Relaxed crystal structures

Rb2NaMnO4 (P21/m), relaxed in r2SCAN+U:
{"group": "P2_1/m", "cell": {"a": 5.899, "b": 5.962, "c": 7.873, "beta": 92.44}, "sites": [["Rb", "2e", 0.1311, 0.25, 0.1751], ["Rb", "2e", 0.6956, 0.25, 0.4892], ["Na", "2e", 0.6209, 0.25, 0.9703], ["Mn", "2e", 0.2019, 0.25, 0.7445], ["O", "2e", 0.2003, 0.25, 0.5307], ["O", "2e", 0.9342, 0.25, 0.8146], ["O", "4f", 0.343, 0.0218, 0.824]]}

MnSeO3·H2O (Ama2), relaxed in r2SCAN+U:
{"group": "Ama2", "cell": {"a": 5.835, "b": 13.649, "c": 4.856}, "sites": [["Mn", "4b", 0.25, 0.232, 0], ["Se", "4b", 0.25, 0.3974, 0.4222], ["O", "4b", 0.25, 0.3611, 0.7497], ["O", "8c", 0.4694, 0.3294, 0.2764], ["O", "4b", 0.25, 0.1155, 0.3162], ["H", "8c", 0.3821, 0.1203, 0.4385]]}

MnSO3·H2O (C2), relaxed in r2SCAN+U:
{"group": "C2", "cell": {"a": 13.325, "b": 4.794, "c": 5.765, "beta": 95.32}, "sites": [["Mn", "4c", 0.2272, 0, 0.246], ["H", "4c", 0.1095, 0.5573, 0.3514], ["H", "4c", 0.1106, 0.5589, 0.0834], ["S", "4c", 0.1098, 0.0772, 0.7202], ["O", "4c", 0.1089, 0.6812, 0.2177], ["O", "4c", 0.1435, 0.7776, 0.7261], ["O", "4c", 0.1679, 0.2182, 0.9396], ["O", "4c", 0.1679, 0.2196, 0.5264]]}

MnSO3·H2O (Ama2), relaxed in r2SCAN+U:
{"group": "Ama2", "cell": {"a": 5.758, "b": 13.317, "c": 4.796}, "sites": [["Mn", "4b", 0.25, 0.2273, 0], ["S", "4b", 0.25, 0.3899, 0.4227], ["O", "4b", 0.25, 0.3559, 0.7217], ["O", "8c", 0.4568, 0.3322, 0.2806], ["O", "4b", 0.25, 0.1101, 0.32], ["H", "8c", 0.3841, 0.1112, 0.4431]]}
